Relaxed structures: amorphous Ti0.7Nb0.3O2.15 on 4H-SiC

The learned potential PET-MAD made the insulator by melting and quenching. DFT then relaxed each cell, the stacks only partly.

A periodic stack with two interfaces, and hydrogen caps where the channel is cut (C120H24Nb10O83Si120Ti23), relaxed in r2SCAN:
380
Lattice="9.2284 5.328 0 -9.2284 5.328 0 0 0 50.1697" pbc="T T T"
Si -1.542 2.678 0.039
Si 4.585 2.665 0.009
Si -6.17 5.355 0.01
Si -1.53 7.996 0.007
Si 1.56 8.012 0.023
Si -0.003 10.645 0.08
C -0.013 1.775 0.638
C -4.629 4.424 0.56
C 1.528 4.445 0.563
C 4.614 4.443 0.603
C -3.085 7.093 0.577
C 0.014 7.104 0.594
C 3.075 7.094 0.617
C 6.146 7.094 0.572
C 3.059 1.786 0.653
C -7.687 4.447 0.66
C -1.536 4.442 0.656
C -1.528 9.756 0.676
Si -0.002 1.776 2.525
Si 3.072 1.778 2.522
Si -7.689 4.44 2.533
Si -4.617 4.434 2.488
Si -1.536 4.441 2.523
Si 1.536 4.442 2.49
Si 4.614 4.441 2.501
Si -3.079 7.1 2.495
Si 0.005 7.102 2.502
Si 3.078 7.1 2.507
Si 6.149 7.101 2.493
Si -1.537 9.765 2.534
C -1.538 0.888 3.142
C 1.538 0.888 3.142
C -6.152 3.552 3.142
C -3.076 3.552 3.142
C 0 3.552 3.142
C 3.076 3.552 3.142
C 6.152 3.552 3.142
C -4.614 6.216 3.142
C -1.538 6.216 3.142
C 1.538 6.216 3.142
C 4.614 6.216 3.142
C 0 8.88 3.142
Si -1.538 0.888 5.036
Si 1.538 0.888 5.036
Si -6.152 3.552 5.036
Si -3.076 3.552 5.036
Si 0 3.552 5.036
Si 3.076 3.552 5.036
Si 6.152 3.552 5.036
Si -4.614 6.216 5.036
Si -1.538 6.216 5.036
Si 1.538 6.216 5.036
Si 4.614 6.216 5.036
Si 0 8.88 5.036
C -3.076 1.776 5.666
C 0 1.776 5.666
C 3.076 1.776 5.666
C -7.69 4.44 5.666
C -4.614 4.44 5.666
C -1.538 4.44 5.666
C 1.538 4.44 5.666
C 4.614 4.44 5.666
C 7.69 4.44 5.666
C -3.076 7.104 5.666
C 0 7.104 5.666
C 3.076 7.104 5.666
Si -3.076 1.776 7.554
Si 0 1.776 7.554
Si 3.076 1.776 7.554
Si -7.69 4.44 7.554
Si -4.614 4.44 7.554
Si -1.538 4.44 7.554
Si 1.538 4.44 7.554
Si 4.614 4.44 7.554
Si 7.69 4.44 7.554
Si -3.076 7.104 7.554
Si 0 7.104 7.554
Si 3.076 7.104 7.554
C 0 0 8.178
C -4.614 2.664 8.178
C -1.538 2.664 8.178
C 1.538 2.664 8.178
C 4.614 2.664 8.178
C -6.152 5.328 8.178
C -3.076 5.328 8.178
C 0 5.328 8.178
C 3.076 5.328 8.178
C 6.152 5.328 8.178
C -1.538 7.992 8.178
C 1.538 7.992 8.178
Si 0 0 10.071
Si -4.614 2.664 10.071
Si -1.538 2.664 10.071
Si 1.538 2.664 10.071
Si 4.614 2.664 10.071
Si -6.152 5.328 10.071
Si -3.076 5.328 10.071
Si 0 5.328 10.071
Si 3.076 5.328 10.071
Si 6.152 5.328 10.071
Si -1.538 7.992 10.071
Si 1.538 7.992 10.071
C -3.076 1.776 10.702
C 0 1.776 10.702
C 3.076 1.776 10.702
C -7.69 4.44 10.702
C -4.614 4.44 10.702
C -1.538 4.44 10.702
C 1.538 4.44 10.702
C 4.614 4.44 10.702
C 7.69 4.44 10.702
C -3.076 7.104 10.702
C 0 7.104 10.702
C 3.076 7.104 10.702
H -3.076 1.776 11.772
H 0 1.776 11.772
H 3.076 1.776 11.772
H -7.69 4.44 11.772
H -4.614 4.44 11.772
H -1.538 4.44 11.772
H 1.538 4.44 11.772
H 4.614 4.44 11.772
H 7.69 4.44 11.772
H -3.076 7.104 11.772
H 0 7.104 11.772
H 3.076 7.104 11.772
H -3.076 1.776 15.632
H 0 1.776 15.632
H 3.076 1.776 15.632
H -7.69 4.44 15.632
H -4.614 4.44 15.632
H -1.538 4.44 15.632
H 1.538 4.44 15.632
H 4.614 4.44 15.632
H 7.69 4.44 15.632
H -3.076 7.104 15.632
H 0 7.104 15.632
H 3.076 7.104 15.632
C -3.076 1.776 16.702
C 0 1.776 16.702
C 3.076 1.776 16.702
C -7.69 4.44 16.702
C -4.614 4.44 16.702
C -1.538 4.44 16.702
C 1.538 4.44 16.702
C 4.614 4.44 16.702
C 7.69 4.44 16.702
C -3.076 7.104 16.702
C 0 7.104 16.702
C 3.076 7.104 16.702
Si 0 0 17.333
Si -4.614 2.664 17.333
Si -1.538 2.664 17.333
Si 1.538 2.664 17.333
Si 4.614 2.664 17.333
Si -6.152 5.328 17.333
Si -3.076 5.328 17.333
Si 0 5.328 17.333
Si 3.076 5.328 17.333
Si 6.152 5.328 17.333
Si -1.538 7.992 17.333
Si 1.538 7.992 17.333
C 0 0 19.227
C -4.614 2.664 19.227
C -1.538 2.664 19.227
C 1.538 2.664 19.227
C 4.614 2.664 19.227
C -6.152 5.328 19.227
C -3.076 5.328 19.227
C 0 5.328 19.227
C 3.076 5.328 19.227
C 6.152 5.328 19.227
C -1.538 7.992 19.227
C 1.538 7.992 19.227
Si -3.076 1.776 19.85
Si 0 1.776 19.85
Si 3.076 1.776 19.85
Si -7.69 4.44 19.85
Si -4.614 4.44 19.85
Si -1.538 4.44 19.85
Si 1.538 4.44 19.85
Si 4.614 4.44 19.85
Si 7.69 4.44 19.85
Si -3.076 7.104 19.85
Si 0 7.104 19.85
Si 3.076 7.104 19.85
C -3.076 1.776 21.738
C 0 1.776 21.738
C 3.076 1.776 21.738
C -7.69 4.44 21.738
C -4.614 4.44 21.738
C -1.538 4.44 21.738
C 1.538 4.44 21.738
C 4.614 4.44 21.738
C 7.69 4.44 21.738
C -3.076 7.104 21.738
C 0 7.104 21.738
C 3.076 7.104 21.738
Si -1.538 0.888 22.369
Si 1.538 0.888 22.369
Si -6.152 3.552 22.369
Si -3.076 3.552 22.369
Si 0 3.552 22.369
Si 3.076 3.552 22.369
Si 6.152 3.552 22.369
Si -4.614 6.216 22.369
Si -1.538 6.216 22.369
Si 1.538 6.216 22.369
Si 4.614 6.216 22.369
Si 0 8.88 22.369
C -1.538 0.888 24.262
C 1.538 0.888 24.262
C -6.152 3.552 24.262
C -3.076 3.552 24.262
C 0 3.552 24.262
C 3.076 3.552 24.262
C 6.152 3.552 24.262
C -4.614 6.216 24.262
C -1.538 6.216 24.262
C 1.538 6.216 24.262
C 4.614 6.216 24.262
C 0 8.88 24.262
Si -0.003 1.771 24.871
Si -4.611 4.435 24.893
Si -1.538 4.444 24.871
Si 1.536 4.445 24.873
Si 4.611 4.444 24.908
Si -6.148 7.102 24.911
Si -3.089 7.109 24.901
Si 0.003 7.102 24.894
Si 3.084 7.104 24.92
Si 6.149 7.101 24.88
Si -1.529 9.765 24.915
Si 1.545 9.759 24.9
C -0.01 1.764 26.742
C 1.527 4.45 26.732
C -1.543 4.451 26.741
C 3.07 1.773 26.842
C -4.592 4.432 26.782
C 4.606 4.464 26.813
C -3.116 7.125 26.795
C 0.005 7.098 26.78
C 3.103 7.108 26.839
C 6.162 7.095 26.756
C 1.569 9.745 26.796
C -1.506 9.758 26.848
Si -1.54 2.673 27.317
Si 1.495 2.683 27.334
Si -9.163 5.336 27.422
Si -6.116 5.295 27.419
Si -3.067 5.341 27.382
Si -0.014 5.318 27.376
Si 3.035 5.326 27.448
Si 6.171 5.337 27.396
Si -1.547 7.948 27.411
Si 1.546 7.966 27.443
Si -4.56 2.667 27.458
Si 4.582 2.715 27.482
O -1.567 2.725 28.953
O 1.342 2.792 28.955
O -0.071 5.284 29.03
O -8.845 5.424 29.041
O -3.052 5.363 29.027
O 6.194 5.409 29.05
O -1.651 7.739 29.019
O -4.31 2.751 29.097
O 4.436 2.956 29.146
O -6.003 5.159 29.082
O 2.805 5.264 29.083
O 1.542 7.841 29.089
Ti 1.431 6.311 30.207
Ti -2.901 1.839 30.321
Ti 2.609 3.257 30.327
Ti -0.394 3.62 30.307
Ti -4.336 4.626 30.361
Ti 5.535 4.169 30.494
Nb -7.577 5.239 30.492
Ti -1.984 6.668 30.502
O 1.273 4.307 30.976
O 2.088 1.626 31.098
O -1.254 2.198 31.243
O -1.387 4.775 31.238
O -3.664 5.979 31.26
O -0.185 7.056 31.271
O -2.632 8.327 31.255
O -3.478 3.281 31.387
O 5.655 5.835 31.384
O 3.918 3.998 31.475
O -5.955 4.393 31.49
O 2.554 6.557 31.505
O 0.557 9.675 31.577
Ti 3.573 5.509 32.807
Nb -1.917 3.467 33.028
Nb 0.186 8.11 33.001
O 0.037 3.282 33.182
Ti -5.71 3.93 33.324
O 3.763 7.255 33.585
O 2.311 4.78 33.684
O 1.757 8.902 33.697
O -1.282 8.934 33.816
O -3.819 3.618 33.905
O 0.357 6.567 33.931
O -2.137 1.84 34.002
O 5.15 5.2 34.061
O -1.506 4.81 34.229
O -5.529 5.501 34.223
Ti 0.44 4.632 34.309
Ti 5.33 7.173 34.605
Ti 6.421 4.059 34.8
O -3.604 7.822 35.169
Ti -4.716 6.395 35.594
O 0.897 3.937 35.936
O 6.902 5.056 36.238
O 0.292 1.141 36.345
O 4.805 7.589 36.316
O 3.138 1.872 36.441
O -3.921 5.155 36.666
Ti 1.46 2.447 36.816
Ti -1.315 1.014 37.137
O -1.935 2.729 37.174
Ti -3.589 3.492 37.367
O 1.277 2.491 38.64
O -0.955 0.736 38.901
O -4.006 3.526 39.143
Ti 0.213 1.733 39.887
O -2.3 5.613 40.233
Ti -3.795 4.636 40.6
O -0.557 3.122 40.762
O 0.539 5.827 40.901
O -5.338 5.543 41.037
O 1.114 0.712 41.128
Nb -0.852 4.926 41.307
O -3.189 4.025 42.169
Ti -6.714 5.62 42.161
O -6.741 3.975 43.147
O -1.097 5.18 43.231
O -6.402 6.94 43.386
O 7.012 5.764 43.702
O -3.72 6.45 43.744
O 4.808 3.873 43.946
Nb -2.788 4.936 44.022
O -4.114 3.445 44.541
Ti -5.153 7.619 44.499
Nb 3.312 8.549 44.65
Nb 6.033 4.993 44.88
O -2.231 5.118 45.831
O 2.724 7.139 45.764
O 2.985 3.259 45.887
O -6.299 4.402 45.985
O -2.551 8.902 46.017
O 5.039 6.082 46.118
O -4.908 6.52 46.071
O -0.404 3.382 46.312
O 7.79 6.005 46.445
O 0.098 9.139 46.476
O 1.427 0.992 46.558
Nb -0.216 1.826 47.174
Nb 3.161 2.033 47.223
Ti 3.783 6.589 47.268
Nb 1.562 9.696 47.318
Ti -1.652 9.529 47.424
Ti -1.531 4.591 47.462
O 4.512 7.802 48.444
O 1.454 2.561 48.519
O 4.386 2.655 48.548
O -1.44 2.784 48.542
O -2.937 5.122 48.523
O 6.343 5.135 48.539
O -0.199 5.334 48.477
O 3.113 5.397 48.477
O -6.32 5.466 48.542
O 1.702 8.212 48.549
O -1.486 8.095 48.555
O 0.009 10.629 48.577
Si -3.07 5.297 50.148
Si -0.025 5.335 50.125
Si 3.078 5.327 50.131
Si 6.184 5.289 50.148
Si 4.596 7.961 50.097
Si 1.519 2.656 50.161

A periodic stack with two interfaces, and hydrogen caps where the channel is cut (C120H24Nb10O83Si120Ti23), relaxed in r2SCAN:
380
Lattice="9.2284 5.328 0 -9.2284 5.328 0 0 0 47.1653" pbc="T T T"
Si -1.546 2.659 0.025
Si 1.531 2.667 0.006
Si 0.039 5.334 0.012
Si 0.002 10.649 0.022
Si -4.607 2.668 0.068
Si -6.138 5.31 0.065
Si -3.079 5.302 0.102
C -0.003 1.772 0.622
C 3.066 1.77 0.623
C -7.688 4.439 0.628
C -1.515 4.439 0.625
C 1.556 4.434 0.65
C 4.632 4.414 0.574
C -3.067 7.094 0.627
C 0.019 7.117 0.566
C 3.083 7.082 0.618
C 6.154 7.083 0.621
C -1.535 9.726 0.579
C -4.611 4.426 0.711
Si 0 1.776 2.515
Si 3.073 1.776 2.516
Si -1.532 4.439 2.521
Si 1.543 4.439 2.522
Si 4.62 4.433 2.496
Si -3.072 7.108 2.512
Si 0.003 7.111 2.487
Si 3.074 7.097 2.511
Si 6.152 7.097 2.516
Si -1.54 9.753 2.49
Si 1.537 9.766 2.518
Si -4.615 4.437 2.555
C -1.538 0.888 3.142
C 1.538 0.888 3.142
C -6.152 3.552 3.142
C -3.076 3.552 3.142
C 0 3.552 3.142
C 3.076 3.552 3.142
C 6.152 3.552 3.142
C -4.614 6.216 3.142
C -1.538 6.216 3.142
C 1.538 6.216 3.142
C 4.614 6.216 3.142
C 0 8.88 3.142
Si -1.538 0.888 5.036
Si 1.538 0.888 5.036
Si -6.152 3.552 5.036
Si -3.076 3.552 5.036
Si 0 3.552 5.036
Si 3.076 3.552 5.036
Si 6.152 3.552 5.036
Si -4.614 6.216 5.036
Si -1.538 6.216 5.036
Si 1.538 6.216 5.036
Si 4.614 6.216 5.036
Si 0 8.88 5.036
C -3.076 1.776 5.666
C 0 1.776 5.666
C 3.076 1.776 5.666
C -7.69 4.44 5.666
C -4.614 4.44 5.666
C -1.538 4.44 5.666
C 1.538 4.44 5.666
C 4.614 4.44 5.666
C 7.69 4.44 5.666
C -3.076 7.104 5.666
C 0 7.104 5.666
C 3.076 7.104 5.666
Si -3.076 1.776 7.554
Si 0 1.776 7.554
Si 3.076 1.776 7.554
Si -7.69 4.44 7.554
Si -4.614 4.44 7.554
Si -1.538 4.44 7.554
Si 1.538 4.44 7.554
Si 4.614 4.44 7.554
Si 7.69 4.44 7.554
Si -3.076 7.104 7.554
Si 0 7.104 7.554
Si 3.076 7.104 7.554
C 0 0 8.178
C -4.614 2.664 8.178
C -1.538 2.664 8.178
C 1.538 2.664 8.178
C 4.614 2.664 8.178
C -6.152 5.328 8.178
C -3.076 5.328 8.178
C 0 5.328 8.178
C 3.076 5.328 8.178
C 6.152 5.328 8.178
C -1.538 7.992 8.178
C 1.538 7.992 8.178
Si 0 0 10.071
Si -4.614 2.664 10.071
Si -1.538 2.664 10.071
Si 1.538 2.664 10.071
Si 4.614 2.664 10.071
Si -6.152 5.328 10.071
Si -3.076 5.328 10.071
Si 0 5.328 10.071
Si 3.076 5.328 10.071
Si 6.152 5.328 10.071
Si -1.538 7.992 10.071
Si 1.538 7.992 10.071
C -3.076 1.776 10.702
C 0 1.776 10.702
C 3.076 1.776 10.702
C -7.69 4.44 10.702
C -4.614 4.44 10.702
C -1.538 4.44 10.702
C 1.538 4.44 10.702
C 4.614 4.44 10.702
C 7.69 4.44 10.702
C -3.076 7.104 10.702
C 0 7.104 10.702
C 3.076 7.104 10.702
H -3.076 1.776 11.772
H 0 1.776 11.772
H 3.076 1.776 11.772
H -7.69 4.44 11.772
H -4.614 4.44 11.772
H -1.538 4.44 11.772
H 1.538 4.44 11.772
H 4.614 4.44 11.772
H 7.69 4.44 11.772
H -3.076 7.104 11.772
H 0 7.104 11.772
H 3.076 7.104 11.772
H -3.076 1.776 15.632
H 0 1.776 15.632
H 3.076 1.776 15.632
H -7.69 4.44 15.632
H -4.614 4.44 15.632
H -1.538 4.44 15.632
H 1.538 4.44 15.632
H 4.614 4.44 15.632
H 7.69 4.44 15.632
H -3.076 7.104 15.632
H 0 7.104 15.632
H 3.076 7.104 15.632
C -3.076 1.776 16.702
C 0 1.776 16.702
C 3.076 1.776 16.702
C -7.69 4.44 16.702
C -4.614 4.44 16.702
C -1.538 4.44 16.702
C 1.538 4.44 16.702
C 4.614 4.44 16.702
C 7.69 4.44 16.702
C -3.076 7.104 16.702
C 0 7.104 16.702
C 3.076 7.104 16.702
Si 0 0 17.333
Si -4.614 2.664 17.333
Si -1.538 2.664 17.333
Si 1.538 2.664 17.333
Si 4.614 2.664 17.333
Si -6.152 5.328 17.333
Si -3.076 5.328 17.333
Si 0 5.328 17.333
Si 3.076 5.328 17.333
Si 6.152 5.328 17.333
Si -1.538 7.992 17.333
Si 1.538 7.992 17.333
C 0 0 19.227
C -4.614 2.664 19.227
C -1.538 2.664 19.227
C 1.538 2.664 19.227
C 4.614 2.664 19.227
C -6.152 5.328 19.227
C -3.076 5.328 19.227
C 0 5.328 19.227
C 3.076 5.328 19.227
C 6.152 5.328 19.227
C -1.538 7.992 19.227
C 1.538 7.992 19.227
Si -3.076 1.776 19.85
Si 0 1.776 19.85
Si 3.076 1.776 19.85
Si -7.69 4.44 19.85
Si -4.614 4.44 19.85
Si -1.538 4.44 19.85
Si 1.538 4.44 19.85
Si 4.614 4.44 19.85
Si 7.69 4.44 19.85
Si -3.076 7.104 19.85
Si 0 7.104 19.85
Si 3.076 7.104 19.85
C -3.076 1.776 21.738
C 0 1.776 21.738
C 3.076 1.776 21.738
C -7.69 4.44 21.738
C -4.614 4.44 21.738
C -1.538 4.44 21.738
C 1.538 4.44 21.738
C 4.614 4.44 21.738
C 7.69 4.44 21.738
C -3.076 7.104 21.738
C 0 7.104 21.738
C 3.076 7.104 21.738
Si -1.538 0.888 22.369
Si 1.538 0.888 22.369
Si -6.152 3.552 22.369
Si -3.076 3.552 22.369
Si 0 3.552 22.369
Si 3.076 3.552 22.369
Si 6.152 3.552 22.369
Si -4.614 6.216 22.369
Si -1.538 6.216 22.369
Si 1.538 6.216 22.369
Si 4.614 6.216 22.369
Si 0 8.88 22.369
C -1.538 0.888 24.262
C 1.538 0.888 24.262
C -6.152 3.552 24.262
C -3.076 3.552 24.262
C 0 3.552 24.262
C 3.076 3.552 24.262
C 6.152 3.552 24.262
C -4.614 6.216 24.262
C -1.538 6.216 24.262
C 1.538 6.216 24.262
C 4.614 6.216 24.262
C 0 8.88 24.262
Si -3.083 1.78 24.904
Si -0.007 1.776 24.879
Si -7.689 4.438 24.889
Si -4.612 4.445 24.891
Si -1.541 4.44 24.909
Si 1.537 4.434 24.892
Si 4.614 4.437 24.923
Si 7.685 4.446 24.889
Si -6.149 7.104 24.878
Si -3.073 7.107 24.906
Si -0.001 7.106 24.879
Si 3.074 7.102 24.883
C -0.024 1.783 26.747
C 3.077 1.781 26.745
C -0.008 7.114 26.748
C -3.111 1.801 26.789
C -7.692 4.444 26.796
C -1.546 4.447 26.83
C 1.528 4.421 26.785
C -4.614 4.464 26.777
C 7.673 4.467 26.767
C -3.063 7.124 26.801
C 3.06 7.103 26.756
C 4.605 4.436 26.864
Si -0.019 0.02 27.352
Si 1.526 2.627 27.37
Si -4.658 2.69 27.407
Si -1.559 2.658 27.427
Si 0 5.345 27.374
Si 3.05 5.336 27.399
Si -6.148 5.354 27.367
Si -3.077 5.353 27.429
Si 6.144 5.364 27.442
Si -4.624 7.963 27.45
Si -1.522 8.028 27.401
Si 1.525 7.979 27.377
O 0.008 0.037 29.017
O 1.521 2.363 28.981
O -1.59 2.552 29.045
O 2.856 5.446 29.041
O 0.136 5.486 29.008
O 1.506 7.924 29.049
O 4.341 8.145 29.019
O -1.356 8.182 29.019
O -6.136 5.399 29.054
O -3.162 5.436 29.08
O 6.207 5.504 29.064
O -4.664 7.709 29.067
Ti 1.496 6.085 30.015
Ti -4.426 6.191 30.131
Ti 1.42 0.971 30.202
Ti -6.022 3.563 30.273
Ti -0.281 8.996 30.276
Nb -1.932 1.136 30.366
O -7.747 4.503 30.846
O -4.973 4.635 31.139
O 0.003 1.791 31.177
O 7.871 4.712 31.188
O 1.312 4.808 31.377
O 2.748 7.363 31.399
O 0.065 7.474 31.412
O -2.986 1.815 31.531
O 2.507 1.974 31.494
O -4.084 6.993 31.786
Ti 0.999 3.194 32.033
Nb 1.397 7.561 32.765
Ti 3.876 2.315 32.85
O -0.362 3.631 33.347
O 4.932 3.828 33.403
O 2.096 3.333 33.579
O 1.429 9.04 33.625
O 1.234 6.178 34.107
O 6.975 6.286 34.102
O -5.686 6.728 34.391
O -2.744 3.964 34.64
Nb 5.758 4.893 34.638
Nb -1.429 2.547 34.681
Ti 0.864 4.545 34.668
O 0.413 1.973 35.184
Ti 2.222 2.134 35.449
O 4.383 5.612 35.575
O -0.564 4.576 35.792
O 6.63 3.918 35.937
O 2.225 4.016 35.938
Ti -2.411 4.69 36.289
O -2.835 6.426 36.372
O -2.04 2.482 36.491
O 2.603 1.64 37.175
Nb 3.286 5.145 37.296
O 1.89 6.462 37.325
O 4.574 3.492 37.419
O -3.92 3.923 37.507
O -0.791 7.827 37.456
Nb -2.843 8.039 37.506
Ti -3.221 2.116 37.943
O 4.592 6.278 38.091
O -1.69 4.852 38.307
Ti 0.631 7.349 38.296
O 7.553 6.292 38.438
O 2.485 4.06 38.648
O -4.095 6.587 38.635
Nb 3.38 2.333 38.8
Ti -3.668 4.815 39.164
O -2.597 8.797 39.168
O 1.365 8.623 39.482
O -2.974 2.811 39.589
O 0.19 6.338 39.835
Ti -0.92 4.769 39.889
O -6.741 6.421 39.876
Nb -1.411 1.39 40.157
O -0.444 3.097 40.367
O 4.286 3.142 40.412
O -4.896 4.603 40.521
Ti -7.533 4.86 40.476
O 0.059 0.221 40.581
O -2.456 5.247 40.726
O 6.441 5.697 40.883
Nb 5.836 3.873 41.107
O 2.633 6.426 41.103
Nb 1.235 7.351 41.341
O -2.236 7.934 41.716
O 1.788 9.12 41.955
Ti -3.851 4.846 42.098
O -3.057 3.388 42.701
O 5.155 4.492 42.836
O 0.058 6.744 42.78
O 2.404 4.547 43.133
O -1.336 1.253 43.155
O -3.201 6.29 43.246
O -0.213 3.837 43.31
O -5.252 4.815 43.346
O -0.988 9.222 43.35
O 3.504 7.161 43.444
Ti -1.483 7.486 43.47
Ti -1.648 2.907 43.764
Ti 3.824 5.386 43.756
Ti 7.79 5.246 44.401
Ti 1.162 4.235 44.458
Ti 3.258 8.641 44.481
Ti -4.462 6.096 44.67
O -1.592 7.762 45.398
O 1.49 2.794 45.525
O 3.08 5.196 45.505
O 0.185 5.34 45.548
O 6.241 5.299 45.468
O 9.168 5.357 45.55
O -4.645 7.718 45.509
O 1.797 8.158 45.493
O -1.631 2.666 45.556
O -4.657 2.778 45.594
O -5.983 5.227 45.593
O -3.203 5.268 45.629
Si -1.541 7.933 47.044
Si 6.169 5.308 47.126
Si 1.576 8.007 47.125
Si 3.09 5.301 47.157
Si -4.615 7.948 47.153
